Relaxed structures from a DFT study of an N vacancy near the interface of SiO2 on Si3N4

They can include metastable forms and reference structures, such as a clean host or a free molecule. Learned potentials proposed many of the starting structures, and made any amorphous part.

A periodic cell (H11N80O75Si97, charge -3), relaxed in r2SCAN:
263
Lattice="11.3 0 0 0 11.3 0 0.0291 0.0511 25.4063" pbc="T T T"
N 1.789 6.473 0.319
Si 6.847 8.717 0.272
O 6.293 10.246 0.297
O 10.476 10.615 0.324
O 9.006 5.921 0.357
N 10.7 7.871 0.4
Si 3.195 9.764 0.409
Si 9.58 2.22 0.706
O 5.028 5.965 0.743
N 4.172 8.373 0.832
O 11.058 2.896 0.896
N 1.639 9.261 0.893
Si 1.153 1.994 1.065
Si 6.149 4.83 1.056
N 8.268 3.103 1.289
Si 3.515 3.806 1.306
N 3.747 11.121 1.272
Si 10.021 6.62 1.409
Si 5.456 10.943 1.49
O 2.591 2.503 1.653
N 5.141 3.558 1.674
N 6.644 7.97 1.811
N 9.199 0.864 1.855
N 6.177 1.061 1.937
Si 1.531 6.099 1.939
Si 10.576 11.13 1.909
N 11.205 5.482 1.954
N 0.649 0.861 2.206
Si 7.724 1.643 2.178
N 2.722 4.933 2.3
N 7.147 5.325 2.388
Si 5.032 8.358 2.388
Si 1.233 9.135 2.591
Si 8.079 3.951 2.8
N 10.91 9.74 2.84
Si 7.419 6.948 2.945
N 9.178 7.117 2.895
N 5.221 9.949 2.917
Si 5.485 2.365 2.973
N 1.454 7.482 3.04
H 10.175 9.053 2.968
Si 3.747 10.872 3.19
Si 11.012 4.609 3.428
H 3.697 6.718 3.447
N 7.147 2.677 3.488
N 2.303 10.008 3.564
N 0.889 3.407 3.674
N 9.535 3.859 3.714
N 4.431 7.376 3.662
Si 0.726 1.68 3.832
Si 2.4 4.198 3.831
H 9.741 1.864 4.144
N 10.487 1.273 4.473
Si 9.691 6.695 4.536
N 11.191 5.968 4.617
N 6.851 7.369 4.572
N 2.45 5.632 4.701
Si 1.382 6.883 4.708
N 2.028 1.144 4.789
Si 3.748 1.745 4.818
N 3.401 3.446 4.969
N 8.463 5.532 5.101
Si 1.915 10.719 5.093
H 7.511 2.44 5.208
Si 5.262 7.157 5.155
Si 9.087 4.004 5.454
N 0.365 10.448 5.699
Si 10.33 0.323 5.839
N 9.306 7.752 5.839
Si 3.329 4.905 5.928
Si 7.816 6.832 5.914
N 8.183 2.654 5.957
N 4.887 5.615 5.991
H 5.634 10.62 6.114
N 1.874 7.664 6.188
N 3.094 10.108 6.209
N 8.986 10.645 6.283
H 10.912 4.979 6.404
N 4.321 1.482 6.496
N 5.085 8.24 6.53
N 10.217 4.291 6.661
Si 3.371 8.505 6.785
Si 4.413 11.079 6.779
Si 9.363 9.053 6.902
N 2.302 5.118 7.335
N 10.765 0.828 7.39
Si 5.832 5.228 7.398
N 7.023 6.535 7.375
Si 0.413 10.638 7.413
Si 7.539 2.444 7.534
N 6.134 3.519 7.531
Si 1.858 6.739 7.712
N 7.746 9.124 7.744
N 6.883 0.809 7.823
Si 6.355 8.123 7.84
Si 8.065 10.862 7.763
Si 4.735 2.503 7.939
N 10.825 9.25 7.937
N 1.673 0.186 8.199
Si 10.299 3.736 8.248
N 0.627 3.103 8.253
N 3.199 7.631 8.291
Si 0.553 1.448 8.546
N 8.959 2.681 8.531
N 4.358 10.752 8.487
Si 2.008 3.99 8.592
N 3.334 3.018 8.79
N 4.949 5.495 8.823
N 0.611 6.91 8.905
Si 5.713 0.335 9.12
N 8.908 11.138 9.236
Si 0.321 8.576 9.291
Si 4.325 6.964 9.415
N 5.631 8.109 9.447
Si 2.758 10.901 9.392
N 5.27 1.882 9.535
N 10.242 4.837 9.566
H 5.27 4.892 9.572
Si 9.428 1.453 9.675
N 1.771 9.488 9.86
N 11.091 1.332 10.09
N 1.744 4.799 10.108
H 9.452 4.701 10.18
Si 0.278 5.705 10.165
Si 3.737 2.184 10.325
N 6.441 10.627 10.269
N 2.932 0.753 10.589
Si 8.011 11.167 10.683
N 10.917 8.68 10.848
Si 5.825 9.131 10.816
N 8.323 1.567 10.982
N 3.868 6.465 11.005
H 8.804 7.046 10.992
Si 2.94 4.97 11.302
Si 1.151 9.307 11.461
N 3.736 3.454 11.623
Si 0.636 1.273 11.686
Si 9.987 7.542 11.712
N 11.171 6.237 11.797
O 6.97 8.717 11.935
N 4.421 9.15 11.886
Si 3.722 7.616 12.276
N 0.825 10.716 12.296
N 8.572 10.769 12.278
N 2.019 8.025 12.407
Si 8.851 1.201 12.559
O 2.233 5.403 12.726
N 10.429 1.67 12.752
Si 1.148 6.609 12.895
O 5.613 4.663 12.972
Si 7.317 9.931 13
N 5.963 11.039 13.05
Si 4.442 3.519 13.225
N 9.592 8.166 13.272
Si 4.484 10.224 13.288
H 10.114 9.028 13.425
O 3.17 11.104 13.584
O 7.792 1.684 13.72
O 5.177 2.173 13.679
N 4.639 7.008 13.728
Si 1.572 10.812 13.788
Si 5.992 5.926 13.904
O 7.449 6.714 13.887
Si 6.312 1.111 13.998
Si 0.041 1.973 14.103
O 1.04 3.242 14.299
O 0.789 6.87 14.483
Si 8.394 7.939 14.469
O 3.515 3.816 14.591
N 7.491 9.405 14.645
O 0.831 0.64 14.671
O 1.396 9.476 14.712
N 4.764 9.506 14.885
Si 4.454 7.879 15.202
O 10.246 2.285 15.285
O 6.183 5.163 15.345
Si 2.18 3.365 15.423
Si 1.464 8.04 15.408
O 6.253 0.478 15.513
Si 6.194 10.133 15.62
O 2.979 7.603 15.778
O 9.11 7.766 15.922
O 2.393 1.938 16.252
O 5.552 7.397 16.337
O 1.548 4.431 16.548
Si 6.296 5.998 16.712
Si 10.254 2.046 16.845
O 10.451 5.78 16.849
O 0.808 8.223 16.888
O 8.75 1.604 17.19
Si 9.275 6.82 17.214
Si 1.67 0.922 17.34
O 0.062 0.976 17.327
O 6.111 9.917 17.254
Si 0.206 4.706 17.447
O 7.784 6.161 17.35
O 1.966 10.594 17.462
O 10.626 3.378 17.678
O 5.459 5.158 17.776
Si 1.218 9.268 18.068
O 4.682 2.81 18.371
Si 7.962 1.804 18.56
O 7.261 3.266 18.644
O 9.644 7.557 18.637
Si 5.825 10.77 18.601
O 6.836 0.697 18.691
O 2.256 1.573 18.724
O 11.099 9.732 18.72
O 4.378 0.176 18.769
Si 5.787 3.934 18.754
O 0.573 5.233 18.928
Si 3.816 1.659 19.116
O 2.087 8.44 19.209
Si 9.983 8.883 19.526
O 9.038 1.508 19.723
O 8.572 9.631 19.772
O 6.034 9.86 19.94
O 5.715 4.646 20.202
O 3.837 6.616 20.243
Si 0.745 5.039 20.514
Si 2.508 7.535 20.509
O 3.919 2.145 20.659
O 1.848 3.863 20.694
Si 7.375 9.877 20.852
O 1.332 6.494 20.988
O 10.614 8.779 21.037
Si 4.83 5.65 21.111
Si 8.969 1.015 21.256
O 10.668 4.581 21.299
O 7.659 0.057 21.51
Si 3.123 3.274 21.497
O 10.239 0.087 21.618
O 2.897 8.53 21.744
O 8.963 2.439 22.035
O 3.977 4.571 21.982
O 5.799 6.563 22.003
O 7.283 8.74 21.998
Si 10.846 9.979 22.14
O 1.12 10.303 22.384
Si 10.052 3.578 22.462
O 2.64 2.466 22.783
Si 6.807 7.46 22.898
O 11.283 2.693 22.998
Si 2.198 9.26 23.009
O 8.094 6.548 23.288
O 10.132 9.476 23.49
Si 1.408 2.946 23.687
O 9.338 4.377 23.671
O 1.46 4.627 23.727
O 1.276 8.172 23.785
O 3.679 6.57 23.988
O 3.198 9.884 24.133
Si 8.338 5.403 24.428
N 6.084 7.902 24.381
Si 2.554 5.512 24.57
H 9.466 1.795 24.735
O 1.523 1.883 24.9
O 6.927 4.797 24.972
Si 4.698 7.218 25.123
Si 9.947 9.291 25.088
O 3.366 4.237 25.161
O 8.411 8.949 25.308
Si 1.067 7.998 25.38

A periodic cell (H11N80O75Si97, charge -2, net moment 1 μB), relaxed in r2SCAN:
263
Lattice="11.3 0 0 0 11.3 0 0.0291 0.0511 25.4063" pbc="T T T"
N 1.779 6.47 0.322
Si 6.838 8.72 0.275
O 6.281 10.247 0.308
O 10.473 10.614 0.321
O 9.003 5.91 0.357
N 10.69 7.871 0.402
Si 3.185 9.761 0.415
Si 9.567 2.217 0.703
O 5.022 5.964 0.744
N 4.163 8.371 0.838
O 11.044 2.893 0.902
N 1.63 9.258 0.899
Si 1.143 1.995 1.064
Si 6.142 4.827 1.05
N 8.254 3.097 1.291
Si 3.505 3.805 1.311
N 3.734 11.116 1.29
Si 10.011 6.617 1.406
Si 5.445 10.94 1.501
O 2.577 2.504 1.661
N 5.132 3.557 1.678
N 6.634 7.972 1.816
N 9.187 0.859 1.851
Si 1.522 6.096 1.941
Si 10.566 11.128 1.903
N 6.164 1.058 1.951
N 11.195 5.481 1.96
N 0.641 0.859 2.207
Si 7.714 1.638 2.181
N 2.715 4.933 2.31
N 7.137 5.323 2.388
Si 5.021 8.356 2.391
Si 1.219 9.131 2.592
Si 8.067 3.948 2.796
N 10.897 9.74 2.841
Si 7.407 6.945 2.942
N 9.166 7.115 2.896
N 5.208 9.945 2.932
Si 5.476 2.368 2.976
N 1.442 7.479 3.044
H 10.161 9.05 2.956
Si 3.733 10.864 3.194
Si 10.999 4.607 3.429
H 3.687 6.707 3.438
N 7.138 2.675 3.494
N 2.29 9.998 3.575
N 0.875 3.406 3.682
N 9.521 3.857 3.718
N 4.415 7.369 3.664
Si 0.712 1.679 3.826
Si 2.387 4.195 3.836
H 9.726 1.872 4.114
N 10.464 1.279 4.458
Si 9.675 6.695 4.533
N 11.176 5.968 4.625
N 6.834 7.364 4.576
N 2.435 5.629 4.711
Si 1.366 6.881 4.706
N 2.004 1.14 4.802
Si 3.73 1.737 4.824
N 3.38 3.439 4.985
N 8.449 5.53 5.104
Si 1.893 10.716 5.092
H 7.479 2.45 5.215
Si 5.246 7.146 5.152
Si 9.066 4.002 5.45
N 0.33 10.438 5.681
Si 10.294 0.321 5.808
N 9.285 7.752 5.842
Si 3.314 4.902 5.932
Si 7.798 6.825 5.913
N 8.147 2.665 5.97
N 4.877 5.603 6.002
N 1.855 7.669 6.19
N 3.072 10.11 6.227
H 5.609 10.603 6.259
N 8.949 10.654 6.278
H 10.892 4.979 6.384
N 4.291 1.484 6.531
N 5.065 8.228 6.535
N 10.198 4.294 6.658
Si 3.353 8.501 6.779
Si 4.357 11.089 6.838
Si 9.325 9.057 6.892
N 2.285 5.138 7.344
N 10.735 0.838 7.358
Si 5.813 5.23 7.413
N 7.011 6.532 7.383
Si 0.371 10.633 7.384
Si 7.522 2.455 7.55
N 6.112 3.515 7.593
Si 1.838 6.756 7.714
N 7.72 9.131 7.747
Si 6.337 8.117 7.836
Si 8.033 10.867 7.76
N 6.855 0.828 7.875
N 10.79 9.258 7.94
Si 4.709 2.5 7.966
N 1.651 0.186 8.136
Si 10.281 3.758 8.244
N 0.611 3.124 8.253
N 3.175 7.649 8.302
Si 0.552 1.463 8.464
N 8.958 2.686 8.534
Si 1.987 4.02 8.593
N 4.29 10.795 8.572
N 3.31 3.047 8.796
N 4.926 5.509 8.835
N 0.596 6.925 8.922
Si 5.694 0.34 9.162
N 8.91 11.138 9.218
Si 0.284 8.588 9.29
Si 4.307 6.981 9.417
N 5.618 8.123 9.45
Si 2.676 10.93 9.375
Si 9.448 1.442 9.642
N 5.175 1.852 9.606
N 10.232 4.843 9.577
H 5.272 4.927 9.591
N 1.741 9.514 9.849
N 11.13 1.289 10.033
N 1.73 4.803 10.127
H 9.433 4.717 10.18
Si 0.265 5.716 10.177
Si 3.647 2.239 10.335
N 6.457 10.631 10.28
N 2.615 0.889 10.577
Si 8.038 11.166 10.679
Si 5.842 9.131 10.821
N 10.922 8.692 10.873
N 8.396 1.561 10.988
N 3.862 6.48 11.015
H 8.808 7.061 11.005
Si 2.933 4.994 11.316
Si 0.761 1.067 11.498
Si 1.179 9.269 11.452
N 3.703 3.459 11.648
Si 9.988 7.547 11.734
N 11.171 6.244 11.813
O 6.99 8.718 11.935
N 4.435 9.173 11.895
Si 3.741 7.631 12.288
N 0.94 10.719 12.272
N 8.637 10.745 12.255
N 2.027 8.024 12.402
Si 8.985 1.168 12.532
N 10.603 1.61 12.688
O 2.233 5.407 12.747
O 5.612 4.705 12.94
Si 1.151 6.612 12.908
Si 7.371 9.929 12.996
N 6.024 11.051 13.04
Si 4.488 3.525 13.22
N 9.61 8.161 13.297
Si 4.546 10.24 13.302
H 10.139 9.013 13.464
O 5.307 2.212 13.626
O 3.227 11.137 13.576
O 7.929 1.643 13.707
N 4.651 7.034 13.733
Si 1.644 10.79 13.802
Si 6.002 5.945 13.901
O 7.459 6.729 13.894
Si 6.418 1.127 13.975
Si 0.046 1.924 14.134
O 1.131 3.126 14.206
O 0.817 6.874 14.496
Si 8.408 7.942 14.494
O 3.558 3.775 14.586
N 7.529 9.421 14.646
O 0.86 0.6 14.655
O 1.46 9.453 14.691
N 4.804 9.528 14.892
Si 4.489 7.9 15.217
O 10.26 2.283 15.276
O 6.184 5.163 15.33
Si 2.211 3.317 15.395
Si 1.501 8.03 15.43
O 6.318 0.506 15.493
Si 6.239 10.163 15.625
O 3.018 7.613 15.801
O 9.12 7.771 15.943
O 2.413 1.903 16.239
O 5.599 7.405 16.328
O 1.522 4.384 16.474
Si 6.317 5.988 16.706
Si 10.254 2.04 16.85
O 10.476 5.784 16.838
O 0.823 8.231 16.887
O 8.75 1.598 17.178
Si 9.293 6.81 17.225
O 6.136 9.943 17.249
O 0.077 0.977 17.303
O 7.809 6.132 17.336
Si 1.686 0.915 17.353
Si 0.218 4.692 17.427
O 1.972 10.59 17.468
O 10.616 3.38 17.662
O 5.467 5.158 17.764
Si 1.223 9.266 18.084
O 4.686 2.817 18.373
Si 7.967 1.811 18.557
O 7.271 3.274 18.63
O 9.659 7.539 18.647
Si 5.831 10.781 18.606
O 6.835 0.713 18.694
O 2.264 1.585 18.724
O 11.097 9.725 18.717
O 4.38 0.181 18.758
Si 5.795 3.94 18.753
O 0.62 5.201 18.9
Si 3.826 1.665 19.123
O 2.095 8.44 19.213
Si 9.986 8.874 19.534
O 9.052 1.507 19.708
O 8.57 9.615 19.768
O 6.037 9.864 19.936
O 5.727 4.656 20.195
O 3.84 6.613 20.246
Si 0.759 5.025 20.5
Si 2.511 7.53 20.515
O 3.931 2.139 20.665
O 1.864 3.857 20.695
Si 7.377 9.876 20.852
O 1.328 6.487 20.968
O 10.621 8.776 21.04
Si 4.837 5.651 21.114
Si 8.977 1.016 21.246
O 10.675 4.572 21.273
O 7.666 0.06 21.495
Si 3.136 3.27 21.506
O 10.245 0.086 21.607
O 2.892 8.524 21.751
O 8.967 2.442 22.018
O 3.993 4.566 21.985
O 5.8 6.568 22.006
O 7.279 8.747 22.003
Si 10.847 9.981 22.143
Si 10.055 3.581 22.448
O 1.12 10.304 22.389
O 2.645 2.465 22.79
Si 6.805 7.466 22.903
O 11.283 2.697 22.99
Si 2.194 9.259 23.015
O 8.093 6.558 23.294
O 10.123 9.479 23.489
Si 1.406 2.947 23.684
O 9.335 4.383 23.653
O 1.459 4.629 23.722
O 1.269 8.172 23.789
O 3.672 6.571 23.991
O 3.192 9.883 24.142
Si 8.335 5.401 24.422
N 6.077 7.905 24.386
Si 2.547 5.513 24.571
H 9.454 1.798 24.73
O 1.514 1.888 24.901
O 6.924 4.795 24.969
Si 4.691 7.218 25.125
Si 9.939 9.292 25.087
O 3.355 4.238 25.167
O 8.403 8.954 25.315
Si 1.057 7.996 25.382

A periodic cell (H11N80O75Si97, net moment 1 μB), relaxed in r2SCAN:
263
Lattice="11.3 0 0 0 11.3 0 0.0291 0.0511 25.4063" pbc="T T T"
O 8.304 8.949 0.027
N 1.719 6.393 0.305
Si 6.757 8.764 0.34
O 10.434 10.569 0.286
O 8.988 5.816 0.355
N 10.62 7.801 0.393
Si 3.072 9.7 0.361
O 6.129 10.264 0.352
Si 9.528 2.196 0.681
O 5.014 6.002 0.786
Si 1.115 1.938 0.92
O 11.021 2.832 0.876
N 4.101 8.398 0.899
N 1.534 9.169 0.862
Si 6.127 4.844 1.026
N 3.538 11.153 1.181
N 8.238 3.087 1.302
Si 3.494 3.772 1.256
Si 9.978 6.529 1.406
O 2.529 2.475 1.522
Si 5.292 11.014 1.5
N 5.127 3.557 1.619
N 9.165 0.841 1.852
N 6.12 1.075 1.906
Si 1.49 5.993 1.918
N 6.549 8.098 1.942
Si 10.519 11.076 1.854
N 11.165 5.377 1.969
N 0.673 0.757 2.07
Si 7.684 1.629 2.177
N 2.726 4.877 2.305
N 7.119 5.337 2.38
Si 4.917 8.473 2.483
Si 1.07 8.976 2.531
Si 8.045 3.944 2.802
N 10.796 9.679 2.812
Si 5.436 2.377 2.909
N 9.146 7.072 2.893
H 10.02 9.03 2.91
Si 3.296 10.889 2.914
Si 7.368 6.964 2.955
N 1.387 7.366 3.025
N 4.892 10.14 2.979
Si 11.026 4.498 3.445
N 7.08 2.679 3.485
H 3.653 6.784 3.51
N 2.152 9.813 3.52
Si 0.889 1.558 3.631
N 0.962 3.298 3.686
N 9.523 3.777 3.737
Si 2.466 4.133 3.842
N 4.364 7.458 3.76
H 10.034 1.98 4.098
N 2.556 0.833 4.234
N 10.672 1.24 4.401
Si 9.683 6.639 4.516
N 11.179 5.882 4.635
N 6.837 7.35 4.605
N 2.453 5.566 4.723
Si 1.367 6.806 4.703
Si 4.058 1.833 4.992
N 3.407 3.41 5.084
N 8.446 5.493 5.102
Si 1.981 10.539 5.052
H 7.469 2.407 5.212
Si 5.258 7.153 5.193
Si 9.056 3.963 5.459
N 0.44 10.513 5.681
Si 10.354 0.339 5.767
N 9.315 7.723 5.83
Si 7.821 6.798 5.922
N 8.129 2.627 5.975
Si 3.327 4.904 5.985
N 4.89 5.606 6.034
N 1.885 7.639 6.178
N 3.121 10.089 6.245
N 9 10.669 6.253
H 10.881 4.949 6.363
H 5.585 10.653 6.404
N 5.102 8.228 6.576
N 10.197 4.263 6.66
N 4.22 1.528 6.762
Si 3.393 8.469 6.798
Si 9.348 9.055 6.858
Si 4.321 11.122 6.965
N 10.777 0.873 7.317
N 2.302 5.144 7.39
Si 5.83 5.235 7.448
N 7.046 6.519 7.404
Si 0.415 10.665 7.387
Si 7.51 2.451 7.564
N 6.111 3.514 7.67
Si 1.842 6.765 7.733
N 7.752 9.135 7.717
Si 8.046 10.872 7.743
N 6.854 0.833 7.93
Si 6.378 8.108 7.857
N 10.83 9.28 7.908
Si 4.708 2.535 8.133
N 1.684 0.227 8.158
N 0.618 3.161 8.3
Si 10.278 3.785 8.261
N 3.181 7.661 8.326
Si 0.571 1.502 8.432
N 8.961 2.699 8.528
Si 1.993 4.055 8.664
N 4.255 10.813 8.701
N 3.308 3.093 8.933
N 4.939 5.523 8.862
N 0.599 6.94 8.937
Si 5.703 0.346 9.239
N 8.939 11.137 9.192
Si 0.274 8.6 9.288
Si 4.325 6.998 9.443
Si 2.643 10.96 9.445
N 5.653 8.125 9.465
Si 9.443 1.446 9.6
N 10.238 4.857 9.6
H 5.311 4.975 9.63
N 5.139 1.831 9.745
N 1.724 9.545 9.867
N 11.125 1.258 9.984
H 9.39 4.825 10.147
N 1.728 4.831 10.189
Si 0.265 5.738 10.215
N 6.516 10.618 10.292
Si 3.611 2.283 10.453
N 2.453 0.98 10.693
Si 8.098 11.15 10.676
Si 5.893 9.124 10.844
N 10.923 8.687 10.877
N 8.467 1.554 10.988
N 3.886 6.493 11.041
H 8.814 7.053 11.046
Si 0.686 0.856 11.387
Si 2.949 5.02 11.371
Si 1.193 9.212 11.464
N 3.702 3.478 11.736
N 11.185 6.258 11.849
Si 9.993 7.548 11.768
O 7.055 8.727 11.945
N 4.483 9.186 11.903
N 8.736 10.735 12.24
Si 3.783 7.647 12.317
N 0.965 10.67 12.288
N 2.054 8.015 12.403
Si 9.113 1.152 12.499
N 10.81 1.594 12.604
O 2.254 5.42 12.8
O 5.651 4.755 12.934
Si 1.17 6.619 12.947
Si 7.451 9.938 13.003
N 6.109 11.075 13.027
Si 4.574 3.552 13.265
N 9.644 8.171 13.326
Si 4.626 10.263 13.305
H 10.205 8.997 13.515
O 3.281 11.152 13.521
O 5.457 2.26 13.602
O 8.085 1.62 13.692
N 4.679 7.066 13.754
Si 1.722 10.756 13.811
Si 6.036 5.978 13.922
O 7.491 6.758 13.918
Si 6.542 1.148 13.962
Si 0.151 1.904 14.134
O 1.262 3.071 14.149
O 0.856 6.892 14.528
Si 8.444 7.961 14.529
O 0.923 0.567 14.64
O 3.652 3.763 14.628
O 1.562 9.433 14.692
N 7.585 9.452 14.652
N 4.858 9.564 14.89
O 10.317 2.265 15.207
Si 4.536 7.935 15.244
O 6.198 5.175 15.336
Si 2.285 3.305 15.4
O 6.411 0.538 15.476
Si 1.555 8.028 15.473
Si 6.298 10.197 15.629
O 3.075 7.629 15.848
O 9.152 7.813 15.972
O 2.447 1.891 16.235
O 5.668 7.433 16.322
O 1.55 4.386 16.417
Si 6.359 6.002 16.715
Si 10.271 2.055 16.804
O 10.528 5.817 16.795
O 0.832 8.258 16.892
O 8.76 1.645 17.129
Si 9.335 6.815 17.227
O 6.162 9.967 17.238
O 0.092 0.998 17.267
O 7.862 6.116 17.312
Si 1.701 0.929 17.369
Si 0.252 4.71 17.378
O 1.969 10.606 17.49
O 10.633 3.407 17.582
O 5.51 5.198 17.787
Si 1.215 9.285 18.104
O 4.709 2.859 18.35
Si 7.992 1.824 18.53
O 7.298 3.288 18.646
Si 5.839 10.808 18.591
O 4.392 0.221 18.713
O 6.856 0.73 18.657
O 2.277 1.624 18.721
O 9.685 7.521 18.659
O 11.084 9.729 18.736
Si 5.826 3.966 18.767
O 0.66 5.197 18.85
Si 3.85 1.703 19.097
O 2.1 8.446 19.202
Si 9.971 8.864 19.544
O 9.087 1.47 19.662
O 8.543 9.581 19.781
O 6.013 9.883 19.915
O 5.745 4.674 20.216
O 3.852 6.623 20.239
Si 0.758 5.027 20.453
Si 2.509 7.521 20.489
O 3.969 2.175 20.638
O 1.862 3.862 20.669
Si 7.342 9.885 20.846
O 1.322 6.484 20.933
Si 4.842 5.667 21.123
O 10.592 8.756 21.052
Si 8.953 1.015 21.211
O 10.652 4.588 21.197
O 7.628 0.081 21.454
Si 3.145 3.288 21.47
O 10.189 0.068 21.645
O 2.857 8.514 21.733
O 8.924 2.461 21.946
O 3.977 4.587 21.983
O 7.212 8.791 22.034
O 5.773 6.584 22.054
Si 10.774 9.952 22.163
Si 10.009 3.604 22.362
O 1.044 10.269 22.436
O 2.634 2.455 22.73
O 11.237 2.717 22.904
Si 6.763 7.508 22.939
Si 2.121 9.198 22.988
O 8.069 6.626 23.341
O 10.028 9.407 23.491
Si 1.369 2.934 23.578
O 9.284 4.404 23.571
O 1.453 4.609 23.679
O 1.209 8.083 23.749
O 3.645 6.606 24.023
O 3.127 9.807 24.121
Si 8.306 5.401 24.389
N 6.038 7.936 24.443
Si 2.536 5.493 24.53
H 9.391 1.785 24.708
O 1.441 1.832 24.766
O 6.89 4.805 24.946
O 3.376 4.245 25.124
Si 9.867 9.24 25.088
Si 4.653 7.241 25.169
Si 0.976 7.9 25.333
